Relaxed surfaces of VWO4 (Pbcn)

Miller indices refer to the conventional cell with roughly a = 4.6 Å, b = 12.0 Å, c = 4.9 Å. A slab's termination, or an adsorbate's site, needn't be the most stable one. Unless it was free, the lattice is the bulk crystal's, which may come from another functional.

A (001) slab (32 O, 8 V and 8 W atoms), relaxed in r2SCAN:
48
Lattice="4.5077 0 0 0 11.5727 0 0 0 23.7931" pbc="T T F"
O 0.221 2.572 7.131
O 2.033 8.358 7.131
O 1.063 5.188 7.444
O 1.191 10.975 7.444
V 4.493 0.868 8.202
V 2.268 6.654 8.202
W 0.166 3.924 8.308
W 2.087 9.711 8.308
O 3.276 5.009 8.839
O 3.485 10.795 8.839
O 3.335 2.261 9.178
O 3.426 8.048 9.178
O 1.166 3.604 9.812
O 1.088 9.39 9.812
O 1.106 0.827 9.855
O 1.148 6.613 9.855
W 2.291 2.011 10.697
V 2.279 5.098 10.666
W 4.47 7.797 10.697
V 4.482 10.885 10.666
O 3.327 0.752 11.511
O 3.435 6.538 11.511
O 3.282 3.519 11.575
O 3.479 9.305 11.575
O 1.028 2.268 12.22
O 1.225 8.054 12.22
O 1.072 5.035 12.285
O 1.182 10.821 12.285
V 0.026 0.688 13.13
W 0.038 3.776 13.099
V 2.228 6.474 13.13
W 2.216 9.562 13.099
O 3.359 4.96 13.94
O 3.402 10.746 13.94
O 3.42 2.183 13.982
O 3.342 7.969 13.982
O 1.081 3.525 14.617
O 1.173 9.311 14.617
O 1.023 0.777 14.956
O 1.231 6.563 14.956
W 2.42 1.862 15.487
W 4.341 7.648 15.487
V 2.24 4.918 15.594
V 0.014 10.704 15.594
O 3.317 0.598 16.351
O 3.444 6.384 16.351
O 2.475 3.215 16.664
O 4.286 9.001 16.664

A (001) slab with OH added as an adsorbate (1 H, 65 O, 16 V and 16 W atoms, net moment 1 μB), relaxed in r2SCAN with the first 48 atoms held:
98
Lattice="9.0154 0 0 0 11.5727 0 0 0 23.7931" pbc="T T F"
O 0.221 2.572 5.881
O 4.729 2.572 5.881
O 2.033 8.358 5.881
O 6.541 8.358 5.881
O 1.063 5.188 6.194
O 5.571 5.188 6.194
O 1.191 10.975 6.194
O 5.698 10.975 6.194
V 4.493 0.868 6.952
V 9.001 0.868 6.952
V 2.268 6.654 6.952
V 6.776 6.654 6.952
W 0.166 3.924 7.058
W 4.674 3.924 7.058
W 2.087 9.711 7.058
W 6.595 9.711 7.058
O 3.276 5.009 7.589
O 7.784 5.009 7.589
O 3.485 10.795 7.589
O 7.993 10.795 7.589
O 3.335 2.261 7.928
O 7.843 2.261 7.928
O 3.426 8.048 7.928
O 7.934 8.048 7.928
O 1.106 0.827 8.605
O 5.614 0.827 8.605
O 1.166 3.604 8.562
O 5.673 3.604 8.562
O 1.148 6.613 8.605
O 5.656 6.613 8.605
O 1.088 9.39 8.562
O 5.596 9.39 8.562
W 2.291 2.011 9.447
W 6.799 2.011 9.447
V 2.279 5.098 9.416
V 6.787 5.098 9.416
W 4.47 7.797 9.447
W 8.978 7.797 9.447
V 4.482 10.885 9.416
V 8.99 10.885 9.416
O 3.327 0.752 10.261
O 7.834 0.752 10.261
O 3.282 3.519 10.325
O 7.79 3.519 10.325
O 3.435 6.538 10.261
O 7.943 6.538 10.261
O 3.479 9.305 10.325
O 7.987 9.305 10.325
O 1.029 2.269 10.971
O 5.531 2.257 10.963
O 1.079 5.041 11.031
O 5.572 5.02 11.019
O 1.225 8.053 10.986
O 5.735 8.053 10.959
O 1.19 10.808 11.017
O 5.689 10.806 11.03
W 0.048 3.783 11.846
W 4.54 3.765 11.842
V 0.041 0.674 11.881
V 4.524 0.675 11.866
V 2.236 6.475 11.889
V 6.718 6.459 11.854
W 2.21 9.556 11.857
W 6.747 9.579 11.863
O 3.416 2.186 12.718
O 7.948 2.181 12.708
O 3.37 4.957 12.696
O 7.858 4.96 12.671
O 7.839 7.944 12.695
O 3.397 10.726 12.71
O 7.928 10.746 12.668
O 3.329 7.98 12.752
O 5.594 3.484 13.354
O 1.077 3.55 13.366
O 1.124 9.348 13.381
O 5.689 9.29 13.359
O 5.562 0.742 13.637
O 1.071 0.793 13.691
O 5.736 6.541 13.694
O 1.238 6.575 13.714
W 6.942 1.829 14.193
W 4.354 7.645 14.239
W 8.798 7.599 14.214
W 2.462 1.867 14.255
V 2.246 4.927 14.342
V 6.732 4.873 14.328
V 4.549 10.703 14.336
V 0.19 10.729 14.542
O 7.832 0.535 15.027
O 3.457 0.674 15.078
O 7.946 6.315 15.084
O 3.452 6.387 15.106
O 2.49 3.236 15.414
O 6.983 3.159 15.393
O 8.639 8.938 15.373
O 4.324 8.993 15.418
O 1.248 10.929 15.981
H 1.101 10.269 16.669

A (001) slab with OH added as an adsorbate (1 H, 65 O, 16 V and 16 W atoms, net moment 1 μB), relaxed in r2SCAN with the first 48 atoms held:
98
Lattice="9.0154 0 0 0 11.5727 0 0 0 23.7931" pbc="T T F"
O 0.221 2.572 5.881
O 4.729 2.572 5.881
O 2.033 8.358 5.881
O 6.541 8.358 5.881
O 1.063 5.188 6.194
O 5.571 5.188 6.194
O 1.191 10.975 6.194
O 5.698 10.975 6.194
V 4.493 0.868 6.952
V 9.001 0.868 6.952
V 2.268 6.654 6.952
V 6.776 6.654 6.952
W 0.166 3.924 7.058
W 4.674 3.924 7.058
W 2.087 9.711 7.058
W 6.595 9.711 7.058
O 3.276 5.009 7.589
O 7.784 5.009 7.589
O 3.485 10.795 7.589
O 7.993 10.795 7.589
O 3.335 2.261 7.928
O 7.843 2.261 7.928
O 3.426 8.048 7.928
O 7.934 8.048 7.928
O 1.106 0.827 8.605
O 5.614 0.827 8.605
O 1.166 3.604 8.562
O 5.673 3.604 8.562
O 1.148 6.613 8.605
O 5.656 6.613 8.605
O 1.088 9.39 8.562
O 5.596 9.39 8.562
W 2.291 2.011 9.447
W 6.799 2.011 9.447
V 2.279 5.098 9.416
V 6.787 5.098 9.416
W 4.47 7.797 9.447
W 8.978 7.797 9.447
V 4.482 10.885 9.416
V 8.99 10.885 9.416
O 3.327 0.752 10.261
O 7.834 0.752 10.261
O 3.282 3.519 10.325
O 7.79 3.519 10.325
O 3.435 6.538 10.261
O 7.943 6.538 10.261
O 3.479 9.305 10.325
O 7.987 9.305 10.325
O 1.026 2.259 10.962
O 5.534 2.266 10.972
O 1.066 5.02 11.013
O 5.584 5.04 11.033
O 1.228 8.048 10.957
O 5.732 8.056 10.986
O 1.183 10.805 11.026
O 5.695 10.81 11.016
W 0.033 3.77 11.839
W 4.552 3.779 11.84
V 0.024 0.673 11.865
V 4.544 0.671 11.888
V 2.209 6.454 11.851
V 6.74 6.479 11.89
W 2.239 9.58 11.864
W 6.711 9.559 11.864
O 3.436 2.182 12.712
O 7.93 2.184 12.703
O 3.353 4.95 12.681
O 7.877 4.96 12.693
O 3.328 7.934 12.682
O 3.41 10.749 12.667
O 7.906 10.737 12.7
O 7.834 7.982 12.751
O 1.08 3.484 13.354
O 5.599 3.533 13.362
O 1.175 9.291 13.355
O 5.637 9.368 13.381
O 1.044 0.751 13.664
O 5.569 0.799 13.705
O 1.226 6.544 13.691
O 5.739 6.587 13.715
W 2.439 1.826 14.203
W 6.954 1.899 14.226
W 4.255 7.581 14.217
W 8.858 7.648 14.239
V 2.21 4.871 14.326
V 6.748 4.94 14.338
V 0.035 10.702 14.337
V 4.713 10.731 14.587
O 3.347 0.549 15.044
O 7.9 0.661 15.09
O 3.422 6.3 15.106
O 7.959 6.389 15.105
O 4.024 8.958 15.3
O 2.468 3.16 15.395
O 6.995 3.246 15.409
O 8.829 8.998 15.415
O 5.759 10.735 16.039
H 6.546 11.298 16.057

A (001) slab (64 O, 16 V and 16 W atoms), relaxed in r2SCAN with the first 48 atoms held:
96
Lattice="9.0154 0 0 0 11.5727 0 0 0 23.7931" pbc="T T F"
O 0.221 2.572 5.881
O 4.729 2.572 5.881
O 2.033 8.358 5.881
O 6.541 8.358 5.881
O 1.063 5.188 6.194
O 5.571 5.188 6.194
O 1.191 10.975 6.194
O 5.698 10.975 6.194
V 4.493 0.868 6.952
V 9.001 0.868 6.952
V 2.268 6.654 6.952
V 6.776 6.654 6.952
W 0.166 3.924 7.058
W 4.674 3.924 7.058
W 2.087 9.711 7.058
W 6.595 9.711 7.058
O 3.276 5.009 7.589
O 7.784 5.009 7.589
O 3.485 10.795 7.589
O 7.993 10.795 7.589
O 3.335 2.261 7.928
O 7.843 2.261 7.928
O 3.426 8.048 7.928
O 7.934 8.048 7.928
O 1.106 0.827 8.605
O 5.614 0.827 8.605
O 1.166 3.604 8.562
O 5.673 3.604 8.562
O 1.148 6.613 8.605
O 5.656 6.613 8.605
O 1.088 9.39 8.562
O 5.596 9.39 8.562
W 2.291 2.011 9.447
W 6.799 2.011 9.447
V 2.279 5.098 9.416
V 6.787 5.098 9.416
W 4.47 7.797 9.447
W 8.978 7.797 9.447
V 4.482 10.885 9.416
V 8.99 10.885 9.416
O 3.327 0.752 10.261
O 7.834 0.752 10.261
O 3.282 3.519 10.325
O 7.79 3.519 10.325
O 3.435 6.538 10.261
O 7.943 6.538 10.261
O 3.479 9.305 10.325
O 7.987 9.305 10.325
O 1.028 2.267 10.97
O 5.535 2.265 10.97
O 1.073 5.031 11.032
O 5.58 5.031 11.032
O 1.227 8.051 10.971
O 5.734 8.052 10.97
O 1.182 10.819 11.032
O 5.688 10.815 11.031
W 0.039 3.774 11.848
W 4.546 3.773 11.847
W 2.215 9.561 11.848
W 6.724 9.56 11.849
V 0.025 0.685 11.877
V 4.532 0.683 11.878
V 2.23 6.47 11.878
V 6.736 6.47 11.878
O 3.419 2.18 12.73
O 7.928 2.18 12.729
O 3.361 4.955 12.692
O 7.867 4.957 12.69
O 3.342 7.967 12.731
O 7.849 7.967 12.729
O 3.401 10.742 12.693
O 7.909 10.747 12.687
O 1.08 3.521 13.367
O 5.591 3.518 13.366
O 1.171 9.309 13.366
O 5.681 9.309 13.368
O 1.023 0.776 13.704
O 5.529 0.775 13.704
O 1.231 6.562 13.702
O 5.738 6.562 13.706
W 2.421 1.86 14.235
W 6.926 1.863 14.232
W 4.34 7.647 14.236
W 8.848 7.647 14.234
V 2.238 4.917 14.342
V 6.746 4.917 14.342
V 0.013 10.705 14.341
V 4.524 10.704 14.343
O 3.317 0.596 15.1
O 7.824 0.597 15.092
O 3.443 6.383 15.101
O 7.953 6.382 15.098
O 2.48 3.214 15.412
O 6.987 3.214 15.412
O 4.284 9 15.413
O 8.787 9 15.41

A (001) slab (64 O, 16 V and 16 W atoms), relaxed in HSE06+D4 with the first 48 atoms held:
96
Lattice="9.0154 0 0 0 11.5727 0 0 0 23.7931" pbc="T T F"
O 0.221 2.572 5.881
O 4.729 2.572 5.881
O 2.033 8.358 5.881
O 6.541 8.358 5.881
O 1.063 5.188 6.194
O 5.571 5.188 6.194
O 1.191 10.975 6.194
O 5.698 10.975 6.194
V 4.493 0.868 6.952
V 9.001 0.868 6.952
V 2.268 6.654 6.952
V 6.776 6.654 6.952
W 0.166 3.924 7.058
W 4.674 3.924 7.058
W 2.087 9.711 7.058
W 6.595 9.711 7.058
O 3.276 5.009 7.589
O 7.784 5.009 7.589
O 3.485 10.795 7.589
O 7.993 10.795 7.589
O 3.335 2.261 7.928
O 7.843 2.261 7.928
O 3.426 8.048 7.928
O 7.934 8.048 7.928
O 1.106 0.827 8.605
O 5.614 0.827 8.605
O 1.166 3.604 8.562
O 5.673 3.604 8.562
O 1.148 6.613 8.605
O 5.656 6.613 8.605
O 1.088 9.39 8.562
O 5.596 9.39 8.562
W 2.291 2.011 9.447
W 6.799 2.011 9.447
V 2.279 5.098 9.416
V 6.787 5.098 9.416
W 4.47 7.797 9.447
W 8.978 7.797 9.447
V 4.482 10.885 9.416
V 8.99 10.885 9.416
O 3.327 0.752 10.261
O 7.834 0.752 10.261
O 3.282 3.519 10.325
O 7.79 3.519 10.325
O 3.435 6.538 10.261
O 7.943 6.538 10.261
O 3.479 9.305 10.325
O 7.987 9.305 10.325
O 1.028 2.291 10.933
O 5.536 2.291 10.933
O 1.226 8.077 10.933
O 5.733 8.077 10.933
O 1.043 5.032 11.041
O 5.551 5.032 11.041
O 1.211 10.819 11.041
O 5.718 10.819 11.041
W 0.027 3.798 11.831
W 4.535 3.798 11.831
W 2.226 9.584 11.831
W 6.734 9.584 11.831
V 0.037 0.696 11.874
V 4.545 0.696 11.874
V 2.217 6.483 11.874
V 6.725 6.483 11.874
O 3.413 2.186 12.719
O 7.921 2.186 12.719
O 3.362 4.939 12.664
O 7.869 4.939 12.664
O 3.349 7.972 12.719
O 7.856 7.972 12.719
O 3.4 10.725 12.664
O 7.908 10.725 12.664
O 1.055 3.499 13.308
O 5.563 3.499 13.308
O 1.199 9.285 13.308
O 5.707 9.285 13.308
O 1.034 0.788 13.705
O 5.542 0.788 13.705
O 1.22 6.574 13.705
O 5.727 6.574 13.705
W 2.444 1.815 14.216
W 6.952 1.815 14.216
W 4.317 7.602 14.216
W 8.825 7.602 14.216
V 2.197 4.891 14.34
V 6.705 4.891 14.34
V 0.057 10.677 14.34
V 4.565 10.677 14.34
O 3.326 0.584 15.095
O 7.833 0.584 15.095
O 3.436 6.37 15.095
O 7.944 6.37 15.095
O 2.427 3.146 15.387
O 6.935 3.146 15.387
O 4.334 8.932 15.387
O 8.842 8.932 15.387

A (001) slab with OH added as an adsorbate (1 H, 65 O, 16 V and 16 W atoms, net moment 1 μB), relaxed in HSE06+D4 with the first 48 atoms held:
98
Lattice="9.0154 0 0 0 11.5727 0 0 0 23.7931" pbc="T T F"
O 0.221 2.572 5.881
O 4.729 2.572 5.881
O 2.033 8.358 5.881
O 6.541 8.358 5.881
O 1.063 5.188 6.194
O 5.571 5.188 6.194
O 1.191 10.975 6.194
O 5.698 10.975 6.194
V 4.493 0.868 6.952
V 9.001 0.868 6.952
V 2.268 6.654 6.952
V 6.776 6.654 6.952
W 0.166 3.924 7.058
W 4.674 3.924 7.058
W 2.087 9.711 7.058
W 6.595 9.711 7.058
O 3.276 5.009 7.589
O 7.784 5.009 7.589
O 3.485 10.795 7.589
O 7.993 10.795 7.589
O 3.335 2.261 7.928
O 7.843 2.261 7.928
O 3.426 8.048 7.928
O 7.934 8.048 7.928
O 1.106 0.827 8.605
O 5.614 0.827 8.605
O 1.166 3.604 8.562
O 5.673 3.604 8.562
O 1.148 6.613 8.605
O 5.656 6.613 8.605
O 1.088 9.39 8.562
O 5.596 9.39 8.562
W 2.291 2.011 9.447
W 6.799 2.011 9.447
V 2.279 5.098 9.416
V 6.787 5.098 9.416
W 4.47 7.797 9.447
W 8.978 7.797 9.447
V 4.482 10.885 9.416
V 8.99 10.885 9.416
O 3.327 0.752 10.261
O 7.834 0.752 10.261
O 3.282 3.519 10.325
O 7.79 3.519 10.325
O 3.435 6.538 10.261
O 7.943 6.538 10.261
O 3.479 9.305 10.325
O 7.987 9.305 10.325
O 1.03 2.296 10.932
O 5.534 2.284 10.923
O 5.729 8.076 10.921
O 1.048 5.045 11.041
O 5.542 5.018 11.027
O 1.224 8.081 10.952
O 1.224 10.812 11.024
O 5.724 10.813 11.043
W 0.033 3.808 11.826
W 4.526 3.789 11.828
W 2.225 9.583 11.838
W 6.757 9.597 11.842
V 0.058 0.685 11.871
V 4.54 0.691 11.858
V 2.223 6.49 11.884
V 6.701 6.468 11.851
O 3.408 2.193 12.703
O 7.941 2.182 12.695
O 3.369 4.941 12.669
O 7.858 4.939 12.653
O 7.845 7.94 12.681
O 3.33 7.991 12.743
O 3.403 10.717 12.668
O 7.936 10.711 12.665
O 1.046 3.52 13.308
O 5.568 3.461 13.295
O 5.713 9.263 13.3
O 1.158 9.358 13.329
O 5.577 0.751 13.637
O 1.085 0.781 13.693
O 5.721 6.549 13.699
O 1.218 6.603 13.715
W 2.482 1.826 14.229
W 6.973 1.773 14.17
W 4.33 7.603 14.219
W 8.76 7.552 14.196
V 6.686 4.843 14.328
V 2.195 4.906 14.338
V 4.591 10.671 14.334
V 0.233 10.697 14.524
O 7.852 0.501 15.01
O 3.472 0.671 15.065
O 7.929 6.302 15.092
O 3.436 6.381 15.1
O 8.661 8.907 15.32
O 6.942 3.079 15.364
O 2.444 3.172 15.382
O 4.384 8.922 15.398
O 1.287 10.875 15.957
H 1.146 10.22 16.645
